Relaxed surfaces of Mg13Mn17O48 (P-1)

Miller indices refer to the conventional cell with roughly a = 10.0 Å, b = 17.3 Å, c = 8.2 Å, alpha = 45.2°, beta = 66.0°, gamma = 90.0°. A slab's termination, or an adsorbate's site, needn't be the most stable one. Unless it was free, the lattice is the bulk crystal's, which may come from another functional.

A (001) slab with H added as an adsorbate (1 H, 26 Mg, 34 Mn and 96 O atoms, net moment 99 μB), relaxed in r2SCAN+U with the first 48 atoms held:
157
Lattice="10.0418 0 0 0.0031 17.3021 0 0 0 22.5355" pbc="T T F"
O 5.155 2.873 6.449
O 5.145 8.67 6.433
O 0.091 11.538 6.448
O 0.083 0.014 6.482
O 4.898 0.002 6.535
O 2.286 1.281 6.51
O 7.342 1.599 6.507
O 7.361 4.153 6.53
O 0.125 5.765 6.537
O 5.065 5.768 6.531
O 7.356 7.388 6.505
O 7.335 9.946 6.478
O 2.295 10.269 6.483
O 4.899 11.552 6.517
O 2.297 12.829 6.459
O 7.311 13.155 6.455
O 5.098 14.431 6.45
O 9.92 14.434 6.517
O 7.314 15.707 6.465
O 2.293 16.027 6.475
O 9.923 2.887 6.609
O 2.239 4.39 6.607
O 2.239 7.144 6.594
O 9.927 8.649 6.58
Mg 3.311 2.826 6.839
Mg 8.28 5.775 6.835
Mg 3.302 8.716 6.843
Mg 8.272 11.559 6.805
Mg 3.242 14.427 6.853
Mg 8.272 17.291 6.879
Mn 5.758 7.22 7.45
Mn 0.725 12.981 7.439
Mn 5.743 12.997 7.443
Mn 5.745 15.854 7.45
Mn 0.721 1.43 7.502
Mn 5.761 1.442 7.473
Mn 8.244 2.864 7.522
Mn 5.759 4.329 7.465
Mn 8.244 8.679 7.49
Mn 0.724 10.116 7.467
Mn 5.758 10.104 7.451
Mn 3.224 11.56 7.456
Mn 8.24 14.427 7.45
Mn 0.724 15.87 7.459
Mn 3.225 17.29 7.476
Mn 0.704 4.322 7.598
Mg 3.278 5.773 7.606
Mn 0.704 7.22 7.584
O 4.07 1.425 8.427
O 4.104 4.191 8.43
O 4.105 7.36 8.421
O 4.069 10.123 8.407
O 9.098 10.132 8.434
O 6.562 11.56 8.426
O 4.065 13.003 8.416
O 9.088 12.978 8.4
O 1.544 14.419 8.429
O 4.068 15.843 8.428
O 9.083 15.867 8.422
O 6.57 17.285 8.447
O 9.093 1.41 8.476
O 1.51 2.856 8.547
O 9.073 4.323 8.497
O 6.56 5.778 8.487
O 9.069 7.224 8.473
O 1.517 8.695 8.514
O 1.554 11.56 8.527
O 6.574 14.424 8.533
O 6.588 2.847 8.571
O 6.59 8.7 8.551
O 1.561 17.286 8.556
O 1.428 5.775 8.659
Mg 3.222 2.829 9.537
Mg 8.227 5.78 9.535
Mg 3.221 8.727 9.53
Mg 8.224 11.559 9.495
Mg 3.203 14.419 9.507
Mg 8.225 17.28 9.519
Mg 1.45 0.032 10.505
Mg 6.476 2.895 10.518
Mg 6.439 8.634 10.511
Mg 1.41 11.536 10.471
Mg 6.437 14.45 10.505
Mg 1.447 5.759 10.569
O 8.266 11.544 11.432
O 8.124 0.028 11.467
O 3.105 2.892 11.501
O 8.131 5.761 11.491
O 3.088 8.619 11.478
O 8.161 8.655 11.532
O 3.081 11.538 11.543
O 8.172 14.43 11.494
O 3.088 14.468 11.454
O 3.11 0.032 11.579
O 0.599 1.448 11.61
O 5.609 1.471 11.594
O 8.136 2.898 11.598
O 0.593 4.335 11.637
O 5.614 4.315 11.605
O 3.122 5.759 11.602
O 0.584 7.191 11.606
O 5.609 7.192 11.589
O 5.544 10.005 11.583
O 0.625 10.118 11.605
O 0.618 12.967 11.583
O 5.547 13.076 11.58
O 0.588 15.904 11.557
O 5.607 15.893 11.573
Mn 6.452 0.016 12.539
Mn 8.938 10.048 12.491
Mn 3.929 10.108 12.55
Mg 6.457 11.539 12.549
Mn 3.926 12.975 12.535
Mn 8.937 13.044 12.47
Mn 1.443 14.446 12.521
Mn 3.932 15.867 12.542
Mn 8.967 15.897 12.53
Mn 8.955 1.449 12.565
Mn 3.936 1.462 12.577
Mn 1.442 2.891 12.58
Mn 3.94 4.324 12.581
Mn 8.954 4.336 12.586
Mn 6.455 5.769 12.558
Mn 3.937 7.222 12.566
Mn 8.964 7.193 12.566
Mn 1.445 8.644 12.553
Mg 1.416 0.022 13.15
Mg 1.462 11.539 13.09
Mg 6.44 2.892 13.176
Mg 1.416 5.765 13.221
Mg 6.435 8.68 13.235
Mg 6.421 14.421 13.259
O 9.803 14.46 13.437
O 4.785 0.006 13.484
O 9.596 0.002 13.547
O 7.384 1.284 13.543
O 9.797 2.883 13.51
O 4.788 5.772 13.501
O 7.377 7.06 13.528
O 9.801 8.638 13.469
O 2.343 9.92 13.543
O 4.608 11.55 13.496
O 2.336 13.171 13.517
O 4.553 14.435 13.547
O 2.358 15.72 13.522
O 7.387 16.028 13.502
O 2.368 1.61 13.565
O 4.584 2.887 13.575
O 2.371 4.165 13.573
O 7.382 4.495 13.561
O 9.592 5.778 13.581
O 2.366 7.37 13.553
O 4.567 8.655 13.563
O 7.534 10.176 13.575
O 9.654 11.552 13.632
O 7.528 12.926 13.55
H 9.066 11.542 14.401

A (001) slab with H added as an adsorbate (1 H, 26 Mg, 34 Mn and 96 O atoms, net moment 99 μB), relaxed in r2SCAN+U with the first 48 atoms held:
157
Lattice="10.0418 0 0 0.0031 17.3021 0 0 0 22.5355" pbc="T T F"
O 5.155 2.873 6.449
O 5.145 8.67 6.433
O 0.091 11.538 6.448
O 0.083 0.014 6.482
O 4.898 0.002 6.535
O 2.286 1.281 6.51
O 7.342 1.599 6.507
O 7.361 4.153 6.53
O 0.125 5.765 6.537
O 5.065 5.768 6.531
O 7.356 7.388 6.505
O 7.335 9.946 6.478
O 2.295 10.269 6.483
O 4.899 11.552 6.517
O 2.297 12.829 6.459
O 7.311 13.155 6.455
O 5.098 14.431 6.45
O 9.92 14.434 6.517
O 7.314 15.707 6.465
O 2.293 16.027 6.475
O 9.923 2.887 6.609
O 2.239 4.39 6.607
O 2.239 7.144 6.594
O 9.927 8.649 6.58
Mg 3.311 2.826 6.839
Mg 8.28 5.775 6.835
Mg 3.302 8.716 6.843
Mg 8.272 11.559 6.805
Mg 3.242 14.427 6.853
Mg 8.272 17.291 6.879
Mn 5.758 7.22 7.45
Mn 0.725 12.981 7.439
Mn 5.743 12.997 7.443
Mn 5.745 15.854 7.45
Mn 0.721 1.43 7.502
Mn 5.761 1.442 7.473
Mn 8.244 2.864 7.522
Mn 5.759 4.329 7.465
Mn 8.244 8.679 7.49
Mn 0.724 10.116 7.467
Mn 5.758 10.104 7.451
Mn 3.224 11.56 7.456
Mn 8.24 14.427 7.45
Mn 0.724 15.87 7.459
Mn 3.225 17.29 7.476
Mn 0.704 4.322 7.598
Mg 3.278 5.773 7.606
Mn 0.704 7.22 7.584
O 4.07 1.425 8.429
O 4.104 4.19 8.43
O 4.107 7.359 8.423
O 4.068 10.123 8.407
O 9.098 10.132 8.431
O 6.562 11.561 8.424
O 4.064 13.003 8.412
O 9.089 12.981 8.4
O 1.545 14.42 8.431
O 4.069 15.843 8.43
O 9.082 15.869 8.425
O 9.093 1.41 8.477
O 1.509 2.855 8.548
O 9.073 4.323 8.497
O 6.561 5.779 8.488
O 9.068 7.223 8.475
O 1.519 8.694 8.512
O 6.591 8.699 8.547
O 1.554 11.562 8.526
O 6.576 14.426 8.527
O 6.569 17.284 8.45
O 6.588 2.846 8.573
O 1.56 17.285 8.559
O 1.426 5.774 8.662
Mg 3.22 2.831 9.538
Mg 8.227 5.777 9.544
Mg 3.224 8.726 9.534
Mg 8.227 11.561 9.481
Mg 3.208 14.414 9.507
Mg 8.222 17.284 9.525
Mg 1.443 0.026 10.509
Mg 6.464 2.883 10.523
Mg 6.447 8.604 10.5
Mg 1.405 11.544 10.467
Mg 6.44 14.477 10.484
Mg 1.436 5.75 10.576
O 8.278 11.541 11.406
O 8.095 0.003 11.48
O 3.094 2.875 11.505
O 8.119 5.751 11.505
O 3.092 8.606 11.485
O 5.514 13.09 11.501
O 3.058 14.458 11.457
O 0.563 15.871 11.545
O 3.086 0.008 11.597
O 0.583 1.421 11.62
O 5.592 1.455 11.605
O 8.119 2.88 11.608
O 0.58 4.318 11.636
O 5.605 4.299 11.618
O 3.115 5.745 11.606
O 0.575 7.176 11.618
O 5.608 7.179 11.609
O 8.132 8.632 11.569
O 5.552 9.965 11.575
O 0.624 10.078 11.554
O 3.057 11.549 11.563
O 0.649 12.987 11.59
O 8.11 14.422 11.555
O 5.577 15.885 11.586
Mg 6.431 11.547 12.43
Mn 8.998 10.105 12.5
Mn 8.943 12.946 12.546
Mn 3.979 12.961 12.467
Mn 1.37 14.484 12.476
Mn 3.914 15.857 12.542
Mn 6.429 0.006 12.558
Mn 8.937 1.43 12.575
Mn 3.92 1.454 12.589
Mn 1.426 2.881 12.583
Mn 3.929 4.313 12.587
Mn 8.943 4.328 12.596
Mn 6.451 5.757 12.578
Mn 3.928 7.205 12.578
Mn 8.95 7.2 12.58
Mn 1.443 8.632 12.554
Mn 3.934 10.079 12.562
Mn 8.908 15.863 12.554
Mg 1.444 11.522 13.088
Mg 1.395 0.019 13.183
Mg 6.43 2.881 13.176
Mg 1.402 5.759 13.23
Mg 6.408 8.642 13.158
Mg 6.418 14.381 13.164
O 9.787 2.866 13.515
O 4.774 5.754 13.513
O 9.808 8.65 13.473
O 2.338 9.917 13.535
O 7.478 10.202 13.485
O 9.636 11.521 13.525
O 4.634 11.561 13.457
O 7.478 12.854 13.543
O 4.542 14.395 13.542
O 9.797 14.451 13.456
O 2.319 15.693 13.537
O 7.35 16.006 13.531
O 4.761 17.291 13.497
O 7.364 1.269 13.556
O 2.355 1.602 13.576
O 4.572 2.872 13.583
O 2.355 4.153 13.573
O 7.374 4.48 13.575
O 9.581 5.763 13.588
O 7.368 7.049 13.554
O 2.358 7.36 13.561
O 4.557 8.645 13.581
O 2.306 13.158 13.628
O 9.577 17.281 13.551
H 2.627 13.649 14.397

A (001) slab with H added as an adsorbate (1 H, 26 Mg, 34 Mn and 96 O atoms, net moment 99 μB), relaxed in r2SCAN+U with the first 48 atoms held:
157
Lattice="10.0418 0 0 0.0031 17.3021 0 0 0 22.5355" pbc="T T F"
O 5.155 2.873 6.449
O 5.145 8.67 6.433
O 0.091 11.538 6.448
O 0.083 0.014 6.482
O 4.898 0.002 6.535
O 2.286 1.281 6.51
O 7.342 1.599 6.507
O 7.361 4.153 6.53
O 0.125 5.765 6.537
O 5.065 5.768 6.531
O 7.356 7.388 6.505
O 7.335 9.946 6.478
O 2.295 10.269 6.483
O 4.899 11.552 6.517
O 2.297 12.829 6.459
O 7.311 13.155 6.455
O 5.098 14.431 6.45
O 9.92 14.434 6.517
O 7.314 15.707 6.465
O 2.293 16.027 6.475
O 9.923 2.887 6.609
O 2.239 4.39 6.607
O 2.239 7.144 6.594
O 9.927 8.649 6.58
Mg 3.311 2.826 6.839
Mg 8.28 5.775 6.835
Mg 3.302 8.716 6.843
Mg 8.272 11.559 6.805
Mg 3.242 14.427 6.853
Mg 8.272 17.291 6.879
Mn 5.758 7.22 7.45
Mn 0.725 12.981 7.439
Mn 5.743 12.997 7.443
Mn 5.745 15.854 7.45
Mn 0.721 1.43 7.502
Mn 5.761 1.442 7.473
Mn 8.244 2.864 7.522
Mn 5.759 4.329 7.465
Mn 8.244 8.679 7.49
Mn 0.724 10.116 7.467
Mn 5.758 10.104 7.451
Mn 3.224 11.56 7.456
Mn 8.24 14.427 7.45
Mn 0.724 15.87 7.459
Mn 3.225 17.29 7.476
Mn 0.704 4.322 7.598
Mg 3.278 5.773 7.606
Mn 0.704 7.22 7.584
O 4.07 1.426 8.426
O 4.105 4.191 8.433
O 4.108 7.359 8.425
O 4.068 10.123 8.404
O 9.099 10.13 8.434
O 6.562 11.559 8.424
O 4.064 13.003 8.413
O 9.088 12.979 8.398
O 1.546 14.419 8.428
O 4.069 15.843 8.428
O 9.081 15.869 8.423
O 6.571 17.285 8.448
O 9.092 1.411 8.476
O 1.509 2.857 8.548
O 9.074 4.323 8.498
O 6.559 5.78 8.491
O 9.068 7.223 8.477
O 1.518 8.693 8.516
O 6.591 8.698 8.545
O 1.553 11.559 8.526
O 6.576 14.426 8.527
O 6.588 2.849 8.573
O 1.56 17.287 8.558
O 1.427 5.775 8.663
Mg 3.22 2.825 9.54
Mg 8.226 5.774 9.541
Mg 3.227 8.731 9.53
Mg 8.226 11.561 9.48
Mg 3.205 14.416 9.512
Mg 8.225 17.283 9.529
Mg 1.438 0.034 10.513
Mg 6.463 2.906 10.523
Mg 6.444 8.599 10.493
Mg 1.399 11.533 10.466
Mg 6.439 14.479 10.487
Mg 1.438 5.76 10.573
O 8.283 11.54 11.405
O 8.112 0.031 11.484
O 3.093 2.909 11.506
O 8.101 5.782 11.504
O 3.057 8.623 11.482
O 5.51 9.99 11.504
O 0.62 13.006 11.536
O 3.089 14.481 11.46
O 3.103 0.046 11.582
O 0.586 1.46 11.613
O 5.601 1.487 11.609
O 8.118 2.913 11.609
O 5.596 4.33 11.617
O 0.575 4.357 11.647
O 3.096 5.78 11.626
O 0.557 7.219 11.592
O 5.577 7.2 11.606
O 8.103 8.661 11.589
O 0.65 10.093 11.608
O 3.054 11.523 11.558
O 5.546 13.119 11.555
O 8.127 14.442 11.551
O 0.575 15.913 11.572
O 5.607 15.91 11.586
Mg 6.429 11.546 12.414
Mn 1.372 8.602 12.509
Mn 3.981 10.123 12.479
Mn 3.931 13.008 12.538
Mn 8.999 12.979 12.495
Mn 1.441 14.456 12.526
Mn 6.447 0.022 12.56
Mn 8.942 1.45 12.578
Mn 3.926 1.468 12.582
Mn 1.425 2.896 12.585
Mn 3.923 4.327 12.597
Mn 8.936 4.349 12.595
Mn 6.431 5.776 12.579
Mn 3.917 7.229 12.566
Mn 8.907 7.221 12.587
Mn 8.948 10.143 12.555
Mn 3.925 15.881 12.554
Mn 8.949 15.882 12.551
Mg 1.448 11.567 13.088
Mg 6.407 14.433 13.14
Mg 1.399 0.024 13.159
Mg 6.43 2.895 13.177
Mg 6.424 8.71 13.17
Mg 1.396 5.763 13.255
O 4.636 11.537 13.449
O 9.811 14.443 13.449
O 4.77 0.022 13.496
O 9.785 2.897 13.516
O 4.761 5.787 13.517
O 9.794 8.644 13.484
O 7.476 10.252 13.549
O 9.642 11.57 13.527
O 7.484 12.879 13.483
O 2.335 13.177 13.514
O 2.353 15.729 13.53
O 7.37 16.029 13.53
O 9.583 0.011 13.559
O 7.377 1.294 13.56
O 2.352 1.618 13.566
O 4.572 2.9 13.585
O 2.357 4.168 13.586
O 7.361 4.507 13.574
O 9.57 5.798 13.584
O 7.343 7.079 13.558
O 2.323 7.397 13.57
O 4.549 8.696 13.56
O 2.311 9.939 13.647
O 4.554 14.444 13.556
H 2.634 9.458 14.422

A (001) slab with H added as an adsorbate (1 H, 26 Mg, 34 Mn and 96 O atoms, net moment 99 μB), relaxed in r2SCAN+U with the first 48 atoms held:
157
Lattice="10.0418 0 0 0.0031 17.3021 0 0 0 22.5355" pbc="T T F"
O 5.155 2.873 6.449
O 5.145 8.67 6.433
O 0.091 11.538 6.448
O 0.083 0.014 6.482
O 4.898 0.002 6.535
O 2.286 1.281 6.51
O 7.342 1.599 6.507
O 7.361 4.153 6.53
O 0.125 5.765 6.537
O 5.065 5.768 6.531
O 7.356 7.388 6.505
O 7.335 9.946 6.478
O 2.295 10.269 6.483
O 4.899 11.552 6.517
O 2.297 12.829 6.459
O 7.311 13.155 6.455
O 5.098 14.431 6.45
O 9.92 14.434 6.517
O 7.314 15.707 6.465
O 2.293 16.027 6.475
O 9.923 2.887 6.609
O 2.239 4.39 6.607
O 2.239 7.144 6.594
O 9.927 8.649 6.58
Mg 3.311 2.826 6.839
Mg 8.28 5.775 6.835
Mg 3.302 8.716 6.843
Mg 8.272 11.559 6.805
Mg 3.242 14.427 6.853
Mg 8.272 17.291 6.879
Mn 5.758 7.22 7.45
Mn 0.725 12.981 7.439
Mn 5.743 12.997 7.443
Mn 5.745 15.854 7.45
Mn 0.721 1.43 7.502
Mn 5.761 1.442 7.473
Mn 8.244 2.864 7.522
Mn 5.759 4.329 7.465
Mn 8.244 8.679 7.49
Mn 0.724 10.116 7.467
Mn 5.758 10.104 7.451
Mn 3.224 11.56 7.456
Mn 8.24 14.427 7.45
Mn 0.724 15.87 7.459
Mn 3.225 17.29 7.476
Mn 0.704 4.322 7.598
Mg 3.278 5.773 7.606
Mn 0.704 7.22 7.584
O 4.07 1.426 8.427
O 4.104 4.19 8.429
O 4.109 7.359 8.425
O 4.069 10.123 8.404
O 9.098 10.129 8.432
O 6.56 11.561 8.426
O 4.067 13.005 8.419
O 9.087 12.978 8.398
O 1.543 14.419 8.429
O 4.069 15.843 8.429
O 9.082 15.868 8.422
O 6.57 17.284 8.449
O 9.093 1.409 8.476
O 1.509 2.856 8.548
O 9.073 4.323 8.498
O 6.561 5.78 8.489
O 9.068 7.223 8.476
O 1.52 8.695 8.513
O 6.591 8.699 8.541
O 1.554 11.56 8.531
O 6.574 14.424 8.529
O 6.588 2.846 8.572
O 1.56 17.285 8.557
O 1.426 5.775 8.661
Mg 3.22 2.829 9.539
Mg 8.227 5.774 9.545
Mg 3.227 8.728 9.534
Mg 8.227 11.555 9.476
Mg 3.199 14.421 9.509
Mg 8.226 17.281 9.525
Mg 1.44 0.021 10.509
Mg 6.467 2.882 10.523
Mg 6.426 8.596 10.481
Mg 1.421 11.533 10.484
Mg 6.449 14.468 10.491
Mg 1.429 5.753 10.574
O 8.237 11.505 11.406
O 8.11 0.014 11.477
O 3.093 2.875 11.504
O 8.114 5.757 11.507
O 3.067 8.594 11.482
O 3.08 11.523 11.545
O 0.587 12.976 11.547
O 8.15 14.433 11.503
O 3.08 14.452 11.459
O 3.098 0.013 11.585
O 0.584 1.434 11.612
O 5.599 1.455 11.602
O 8.123 2.888 11.606
O 0.578 4.327 11.646
O 5.603 4.296 11.617
O 3.105 5.737 11.605
O 0.554 7.176 11.615
O 5.597 7.167 11.597
O 8.096 8.656 11.593
O 5.535 9.933 11.571
O 0.589 10.074 11.557
O 5.564 13.081 11.584
O 0.576 15.888 11.562
O 5.602 15.87 11.601
Mg 6.392 11.482 12.424
Mn 9.009 10.089 12.478
Mn 8.953 12.977 12.459
Mn 1.425 14.435 12.514
Mn 8.948 15.872 12.535
Mn 6.443 0.009 12.557
Mn 3.923 1.447 12.583
Mn 8.944 1.434 12.574
Mn 1.427 2.877 12.584
Mn 3.925 4.305 12.588
Mn 8.939 4.327 12.598
Mn 6.441 5.752 12.577
Mn 3.92 7.197 12.575
Mn 8.934 7.194 12.587
Mn 1.435 8.615 12.558
Mn 3.913 10.071 12.556
Mn 3.914 12.962 12.559
Mn 3.914 15.853 12.556
Mg 6.394 8.644 13.093
Mg 1.399 0.007 13.154
Mg 6.426 2.88 13.178
Mg 1.392 5.743 13.222
Mg 1.419 11.523 13.172
Mg 6.384 14.458 13.187
O 7.422 12.882 13.449
O 9.786 14.417 13.434
O 9.787 2.871 13.517
O 4.767 5.751 13.511
O 9.796 8.656 13.476
O 2.315 9.901 13.536
O 4.608 11.526 13.488
O 9.581 11.532 13.518
O 2.318 13.151 13.505
O 2.334 15.699 13.526
O 7.382 16.021 13.526
O 4.772 17.296 13.496
O 7.372 1.276 13.555
O 2.354 1.594 13.568
O 4.57 2.869 13.582
O 2.355 4.147 13.578
O 7.369 4.48 13.576
O 9.571 5.771 13.595
O 7.349 7.054 13.552
O 2.342 7.349 13.558
O 4.548 8.628 13.574
O 4.533 14.418 13.567
O 9.587 17.288 13.552
O 7.443 10.162 13.651
H 7.731 10.595 14.461

A (001) slab (26 Mg, 34 Mn and 96 O atoms, net moment 98 μB), relaxed in r2SCAN+U with the first 48 atoms held:
156
Lattice="10.0418 0 0 0.0031 17.3021 0 0 0 22.5355" pbc="T T F"
O 5.155 2.873 6.449
O 5.145 8.67 6.433
O 0.091 11.538 6.448
O 0.083 0.014 6.482
O 4.898 0.002 6.535
O 2.286 1.281 6.51
O 7.342 1.599 6.507
O 7.361 4.153 6.53
O 0.125 5.765 6.537
O 5.065 5.768 6.531
O 7.356 7.388 6.505
O 7.335 9.946 6.478
O 2.295 10.269 6.483
O 4.899 11.552 6.517
O 2.297 12.829 6.459
O 7.311 13.155 6.455
O 5.098 14.431 6.45
O 9.92 14.434 6.517
O 7.314 15.707 6.465
O 2.293 16.027 6.475
O 9.923 2.887 6.609
O 2.239 4.39 6.607
O 2.239 7.144 6.594
O 9.927 8.649 6.58
Mg 3.311 2.826 6.839
Mg 8.28 5.775 6.835
Mg 3.302 8.716 6.843
Mg 8.272 11.559 6.805
Mg 3.242 14.427 6.853
Mg 8.272 17.291 6.879
Mn 5.758 7.22 7.45
Mn 0.725 12.981 7.439
Mn 5.743 12.997 7.443
Mn 5.745 15.854 7.45
Mn 0.721 1.43 7.502
Mn 5.761 1.442 7.473
Mn 8.244 2.864 7.522
Mn 5.759 4.329 7.465
Mn 8.244 8.679 7.49
Mn 0.724 10.116 7.467
Mn 5.758 10.104 7.451
Mn 3.224 11.56 7.456
Mn 8.24 14.427 7.45
Mn 0.724 15.87 7.459
Mn 3.225 17.29 7.476
Mn 0.704 4.322 7.598
Mg 3.278 5.773 7.606
Mn 0.704 7.22 7.584
O 4.07 1.426 8.427
O 4.104 4.19 8.43
O 4.106 7.359 8.423
O 4.069 10.122 8.41
O 9.098 10.129 8.427
O 6.559 11.56 8.425
O 4.065 13.004 8.419
O 9.089 12.981 8.393
O 1.544 14.419 8.429
O 4.069 15.843 8.429
O 9.082 15.869 8.421
O 6.57 17.283 8.45
O 9.093 1.41 8.476
O 1.51 2.856 8.548
O 9.074 4.323 8.497
O 6.56 5.78 8.49
O 9.069 7.223 8.473
O 1.517 8.694 8.514
O 6.589 8.7 8.55
O 1.554 11.56 8.533
O 6.574 14.424 8.53
O 6.588 2.847 8.572
O 1.561 17.286 8.557
O 1.427 5.775 8.661
Mg 3.221 2.828 9.539
Mg 8.229 5.777 9.541
Mg 3.218 8.722 9.532
Mg 8.232 11.561 9.461
Mg 3.198 14.422 9.51
Mg 8.227 17.281 9.525
Mg 1.44 0.034 10.508
Mg 6.47 2.895 10.522
Mg 6.453 8.597 10.505
Mg 1.44 11.539 10.493
Mg 6.444 14.487 10.493
Mg 1.438 5.756 10.573
O 8.241 11.54 11.374
O 8.108 0.031 11.477
O 3.095 2.893 11.503
O 8.115 5.758 11.5
O 3.08 8.617 11.486
O 8.156 8.623 11.519
O 3.108 11.537 11.546
O 0.595 12.993 11.537
O 3.08 14.469 11.461
O 8.154 14.459 11.489
O 3.097 0.034 11.584
O 0.587 1.448 11.613
O 5.599 1.474 11.604
O 8.125 2.898 11.604
O 0.58 4.335 11.64
O 5.604 4.313 11.615
O 3.11 5.758 11.609
O 0.572 7.186 11.608
O 5.6 7.196 11.624
O 5.559 9.958 11.611
O 0.602 10.093 11.561
O 5.565 13.125 11.606
O 0.574 15.906 11.558
O 5.598 15.892 11.604
Mg 6.391 11.542 12.433
Mn 8.964 12.994 12.436
Mn 1.425 8.637 12.544
Mn 8.966 10.096 12.451
Mn 1.424 14.452 12.513
Mn 8.947 15.886 12.532
Mn 6.443 0.026 12.558
Mn 8.945 1.447 12.574
Mn 3.923 1.463 12.584
Mn 1.429 2.89 12.583
Mn 3.927 4.321 12.59
Mn 8.944 4.335 12.594
Mn 6.446 5.758 12.577
Mn 3.912 7.214 12.583
Mn 8.946 7.201 12.565
Mn 3.91 10.098 12.586
Mn 3.909 12.988 12.57
Mn 3.907 15.874 12.559
Mg 1.397 0.026 13.153
Mg 6.427 2.89 13.179
Mg 1.397 5.759 13.226
Mg 6.366 8.601 13.203
Mg 1.389 11.544 13.2
Mg 6.363 14.488 13.19
O 7.432 10.17 13.441
O 7.43 12.923 13.431
O 9.786 14.429 13.425
O 4.767 0.013 13.498
O 9.79 2.883 13.516
O 4.77 5.765 13.516
O 9.784 8.667 13.455
O 2.312 9.93 13.53
O 4.602 11.549 13.506
O 9.545 11.551 13.499
O 2.306 13.165 13.506
O 2.327 15.718 13.525
O 7.382 16.037 13.524
O 9.583 0.001 13.551
O 7.375 1.29 13.557
O 2.355 1.61 13.569
O 4.571 2.887 13.583
O 2.358 4.163 13.577
O 7.372 4.488 13.574
O 9.578 5.778 13.584
O 7.375 7.048 13.55
O 2.335 7.371 13.558
O 4.522 8.648 13.603
O 4.516 14.444 13.582
